Relaxed structures: Fm-3m CaO(100) on Fd-3m Ge(111)

6 cells of CaO(100) on 5 of Ge(111), with [01-1] along [1-21]; the film is strained by +2.2% and −1.6% in the plane and +0.1% along its normal. The learned potential PET-MAD placed the film on the substrate, for up to three pairs of terminations. DFT then relaxed up to 6 Å on each side of the interface, with the rest of the substrate held and the rest of the film rigid, and the same atoms of each slab alone.

The interface (48 Ca, 70 Ge, 5 H and 48 O atoms), relaxed in r2SCAN+rVV10:
171
Lattice="0 6.9296 0 -10.002 -3.4648 0 0 0 56" pbc="T T F"
H -7.991 -2.309 7.319
H -9.992 1.156 7.319
H -5.991 1.156 7.319
H -1.99 1.156 7.319
H -3.99 4.621 7.319
Ge -7.993 -2.308 8.861
Ge -9.993 1.157 8.861
Ge -5.992 1.157 8.861
Ge -1.992 1.157 8.861
Ge -3.992 4.622 8.861
Ge -9.994 -1.153 9.64
Ge -5.993 -1.153 9.64
Ge -7.994 2.312 9.64
Ge -3.993 2.312 9.64
Ge -1.992 5.776 9.64
Ge -9.995 -1.154 12.085
Ge -5.994 -1.154 12.085
Ge -7.994 2.31 12.085
Ge -3.993 2.311 12.085
Ge -1.993 5.775 12.085
Ge -7.995 0 12.907
Ge -3.994 0 12.907
Ge -9.995 3.465 12.907
Ge -5.994 3.465 12.907
Ge -1.993 3.465 12.907
Ge -8.002 0 15.356
Ge -4.001 0 15.356
Ge 0 0 15.356
Ge -6.001 3.465 15.356
Ge -2 3.465 15.356
Ge -8.002 -2.31 16.172
Ge -6.001 1.155 16.172
Ge -2 1.155 16.172
Ge -4.001 4.62 16.172
Ge 0 4.62 16.172
Ge -8.002 -2.31 18.622
Ge -6.001 1.155 18.622
Ge -2 1.155 18.622
Ge -4.001 4.62 18.622
Ge 0 4.62 18.622
Ge -6.001 -1.155 19.439
Ge -8.002 2.31 19.439
Ge -4.001 2.31 19.439
Ge 0 2.31 19.439
Ge -2 5.775 19.439
Ge -6.001 -1.155 21.889
Ge -8.002 2.31 21.889
Ge -4.001 2.31 21.889
Ge 0 2.31 21.889
Ge -2 5.775 21.889
Ge -8.002 0 22.706
Ge -4.001 0 22.706
Ge 0 0 22.706
Ge -6.001 3.465 22.706
Ge -2 3.465 22.706
Ge -8.005 -0.009 25.124
Ge -3.975 0.003 25.172
Ge -10.001 3.455 25.177
Ge -6.008 3.456 25.177
Ge -2.033 3.468 25.172
Ge -6.002 1.119 25.924
Ge -0.003 4.582 25.924
Ge -8.004 -2.289 25.972
Ge -1.976 1.169 26.017
Ge -4.03 4.634 26.019
Ge -8.008 -2.32 28.436
Ge -9.988 1.23 28.357
Ge -6.027 1.23 28.358
Ge -2.029 1.197 28.508
Ge -3.983 4.664 28.511
Ge -8.006 2.314 29.237
Ge -9.948 -1.074 29.346
Ge -6.066 -1.075 29.346
Ge -4.056 2.328 29.267
Ge -1.951 5.792 29.271
O -9.737 -1.029 31.262
O -6.285 -1.029 31.261
Ca -8.014 0.853 31.79
Ca -8.013 4.023 31.752
Ca -1.426 0.634 31.867
Ca -4.616 0.8 31.891
Ca -4.599 4.099 31.868
Ca -1.409 4.265 31.892
O -3.109 -0.998 32.147
O -9.706 2.455 32.108
O -6.319 2.456 32.108
O -2.916 2.467 32.147
O -8.014 -2.674 34.242
O -8.014 0.642 34.238
O -4.72 0.699 34.331
O -1.31 0.74 34.331
Ca -9.684 2.455 34.325
Ca -6.344 2.455 34.325
O -4.715 4.204 34.331
O -1.306 4.164 34.331
Ca -9.692 -1.02 34.369
Ca -6.336 -1.02 34.369
Ca -3.023 -1.013 34.354
Ca -3.003 2.451 34.354
Ca -8.014 -2.747 36.716
O -9.681 -1.014 36.716
O -6.347 -1.014 36.716
O -3.013 -1.014 36.716
Ca -8.014 0.718 36.716
Ca -4.68 0.718 36.716
Ca -1.346 0.718 36.716
O -9.681 2.451 36.716
O -6.347 2.451 36.716
O -3.013 2.451 36.716
Ca -4.68 4.183 36.716
Ca -1.346 4.183 36.716
O -8.014 -2.747 39.114
Ca -9.681 -1.014 39.114
Ca -6.347 -1.014 39.114
Ca -3.013 -1.014 39.114
O -8.014 0.718 39.114
O -4.68 0.718 39.114
O -1.346 0.718 39.114
Ca -9.681 2.451 39.114
Ca -6.347 2.451 39.114
Ca -3.013 2.451 39.114
O -4.68 4.183 39.114
O -1.346 4.183 39.114
Ca -8.014 -2.747 41.512
O -9.681 -1.014 41.512
O -6.347 -1.014 41.512
O -3.013 -1.014 41.512
Ca -8.014 0.718 41.512
Ca -4.68 0.718 41.512
Ca -1.346 0.718 41.512
O -9.681 2.451 41.512
O -6.347 2.451 41.512
O -3.013 2.451 41.512
Ca -4.68 4.183 41.512
Ca -1.346 4.183 41.512
O -8.014 -2.747 43.91
Ca -9.681 -1.014 43.91
Ca -6.347 -1.014 43.91
Ca -3.013 -1.014 43.91
O -8.014 0.718 43.91
O -4.68 0.718 43.91
O -1.346 0.718 43.91
Ca -9.681 2.451 43.91
Ca -6.347 2.451 43.91
Ca -3.013 2.451 43.91
O -4.68 4.183 43.91
O -1.346 4.183 43.91
Ca -8.013 -2.747 46.297
O -9.682 -1.015 46.288
O -6.348 -1.015 46.288
O -3.014 -1.015 46.288
Ca -8.013 0.717 46.297
Ca -4.679 0.717 46.297
Ca -1.345 0.717 46.297
O -9.682 2.45 46.288
O -6.348 2.45 46.288
O -3.014 2.45 46.288
Ca -4.679 4.182 46.297
Ca -1.345 4.182 46.297
O -8.015 -2.75 48.627
O -8.015 0.715 48.627
O -4.681 0.715 48.627
O -1.347 0.715 48.627
O -4.681 4.18 48.627
O -1.347 4.18 48.627
Ca -9.68 -1.017 48.657
Ca -6.346 -1.017 48.657
Ca -3.012 -1.017 48.657
Ca -9.68 2.448 48.657
Ca -6.346 2.448 48.657
Ca -3.012 2.448 48.657

The strained slab of Fm-3m CaO(100) alone (48 Ca and 48 O atoms), relaxed in r2SCAN+rVV10:
96
Lattice="0 6.9296 0 -10.002 -3.4648 0 0 0 30.24" pbc="T T F"
Ca -8.018 -2.756 6.786
O -9.686 -1.023 6.806
O -6.352 -1.023 6.806
O -3.018 -1.023 6.806
Ca -8.018 0.709 6.786
Ca -4.684 0.709 6.786
Ca -1.351 0.709 6.786
O -9.686 2.441 6.806
O -6.352 2.441 6.806
O -3.018 2.442 6.806
Ca -4.684 4.174 6.786
Ca -1.351 4.174 6.786
O -8.019 -2.755 9.131
Ca -9.686 -1.023 9.14
Ca -6.352 -1.023 9.14
Ca -3.018 -1.023 9.14
O -8.019 0.71 9.131
O -4.685 0.71 9.131
O -1.351 0.71 9.131
Ca -9.686 2.442 9.14
Ca -6.352 2.442 9.14
Ca -3.018 2.442 9.14
O -4.685 4.174 9.131
O -1.351 4.175 9.131
Ca -8.019 -2.755 11.523
O -9.686 -1.022 11.523
O -6.352 -1.022 11.523
O -3.018 -1.022 11.523
Ca -8.019 0.71 11.523
Ca -4.685 0.71 11.523
Ca -1.351 0.71 11.523
O -9.686 2.443 11.523
O -6.352 2.443 11.523
O -3.018 2.443 11.523
Ca -4.685 4.175 11.523
Ca -1.351 4.175 11.523
O -8.019 -2.755 13.921
Ca -9.686 -1.022 13.921
Ca -6.352 -1.022 13.921
Ca -3.018 -1.022 13.921
O -8.019 0.71 13.921
O -4.685 0.71 13.921
O -1.351 0.71 13.921
Ca -9.686 2.443 13.921
Ca -6.352 2.443 13.921
Ca -3.018 2.443 13.921
O -4.685 4.175 13.921
O -1.351 4.175 13.921
Ca -8.019 -2.755 16.32
O -9.686 -1.022 16.32
O -6.352 -1.022 16.32
O -3.018 -1.022 16.32
Ca -8.019 0.71 16.32
Ca -4.685 0.71 16.32
Ca -1.351 0.71 16.32
O -9.686 2.443 16.32
O -6.352 2.443 16.32
O -3.018 2.443 16.32
Ca -4.685 4.175 16.32
Ca -1.351 4.175 16.32
O -8.019 -2.755 18.718
Ca -9.686 -1.022 18.718
Ca -6.352 -1.022 18.718
Ca -3.018 -1.022 18.718
O -8.019 0.71 18.718
O -4.685 0.71 18.718
O -1.351 0.71 18.718
Ca -9.686 2.443 18.718
Ca -6.352 2.443 18.718
Ca -3.018 2.443 18.718
O -4.685 4.175 18.718
O -1.351 4.175 18.718
Ca -8.017 -2.755 21.105
O -9.687 -1.023 21.095
O -6.353 -1.023 21.095
O -3.019 -1.023 21.095
Ca -8.017 0.709 21.105
Ca -4.683 0.71 21.105
Ca -1.349 0.709 21.105
O -9.687 2.442 21.095
O -6.353 2.442 21.095
O -3.019 2.442 21.095
Ca -4.683 4.174 21.105
Ca -1.349 4.174 21.105
O -8.02 -2.758 23.435
O -8.02 0.707 23.435
O -4.686 0.707 23.435
O -1.351 0.707 23.435
O -4.686 4.172 23.435
O -1.351 4.172 23.435
Ca -9.685 -1.025 23.465
Ca -6.351 -1.025 23.465
Ca -3.017 -1.025 23.465
Ca -9.685 2.44 23.465
Ca -6.351 2.44 23.465
Ca -3.017 2.44 23.465
